Relaxed structures: P63/mmc Zr(10-11) on Fm-3m HoTe(100)

3 cells of Zr(10-11) on 3 of HoTe(100), with [2-1-1-3] along [001]; the film is strained by +1.7% and −3.8% in the plane and +1.1% along its normal. The learned potential PET-MAD placed the film on the substrate, for up to three pairs of terminations. DFT then relaxed up to 6 Å on each side of the interface, with the rest of the substrate held and the rest of the film rigid, and the same atoms of each slab alone.

The interface (Ho12Te12Zr30), relaxed in r2SCAN+rVV10:
54
Lattice="4.3053 4.3053 0 -8.6106 4.3053 0 0 0 35.84" pbc="T T F"
Te -4.296 4.272 6.773
Te 0.009 4.272 6.773
Te -4.296 8.578 6.773
Ho -2.144 2.12 7.463
Ho -6.449 6.425 7.463
Ho -2.144 6.425 7.463
Ho -4.297 4.268 9.88
Ho 0.009 4.268 9.88
Ho -4.297 8.573 9.88
Te -2.144 2.118 10.422
Te -6.449 6.424 10.422
Te -2.144 6.424 10.422
Te -8.579 4.304 13.059
Te -4.284 4.31 13.1
Te -0.008 4.268 13.058
Ho -2.11 6.442 13.608
Ho -2.146 2.116 13.737
Ho 2.162 2.179 13.671
Ho -0.04 0.05 16.088
Ho 0.245 4.499 16.1
Ho -4.345 4.109 16.173
Te -2.328 6.39 16.605
Te -6.401 6.418 16.722
Te -1.923 2.345 16.812
Zr 0.218 2.189 18.921
Zr -6.518 3.978 18.932
Zr -1.136 5.114 19.013
Zr -4.436 6.172 19.004
Zr 2.192 4.487 19.06
Zr -3.457 3.095 19.364
Zr -4.163 8.385 21.295
Zr -1.303 2.574 21.431
Zr -2.716 5.504 21.432
Zr 1.895 2.381 21.601
Zr 0.405 5.226 21.721
Zr -5.35 3.857 21.767
Zr -3.129 3.366 23.818
Zr 2.611 4.801 23.818
Zr -4.564 6.236 23.818
Zr -0.064 3.225 24.214
Zr -7.24 4.66 24.214
Zr -1.499 6.096 24.214
Zr 2.197 2.755 26.268
Zr -4.978 4.19 26.268
Zr 0.762 5.625 26.268
Zr -0.413 1.01 26.772
Zr -1.848 3.88 26.772
Zr -3.284 6.75 26.772
Zr 0.497 3.571 28.671
Zr -6.678 5.006 28.671
Zr -0.938 6.441 28.671
Zr -2.187 1.804 29.051
Zr -3.622 4.674 29.051
Zr -5.058 7.544 29.051

The strained slab of P63/mmc Zr(10-11) alone (Zr30), relaxed in r2SCAN+rVV10:
30
Lattice="4.3053 4.3053 0 -8.6106 4.3053 0 0 0 24" pbc="T T F"
Zr 0.573 1.894 6.928
Zr -6.604 3.329 6.927
Zr -0.863 4.764 6.927
Zr -3.521 3.04 7.329
Zr 2.219 4.474 7.327
Zr -4.956 5.91 7.327
Zr -1.206 2.736 9.28
Zr -2.642 5.605 9.28
Zr -4.077 8.476 9.28
Zr 1.901 2.494 9.706
Zr -5.275 3.93 9.706
Zr 0.466 5.365 9.706
Zr -3.061 3.45 11.803
Zr 2.68 4.885 11.803
Zr -4.496 6.32 11.803
Zr 0.004 3.309 12.199
Zr -7.171 4.745 12.199
Zr -1.431 6.18 12.199
Zr 2.266 2.839 14.253
Zr -4.91 4.274 14.253
Zr 0.831 5.709 14.253
Zr -0.345 1.094 14.757
Zr -1.78 3.964 14.757
Zr -3.215 6.835 14.757
Zr 0.566 3.655 16.656
Zr -6.61 5.09 16.656
Zr -0.869 6.525 16.656
Zr -2.119 1.888 17.036
Zr -3.554 4.758 17.036
Zr -4.989 7.628 17.036
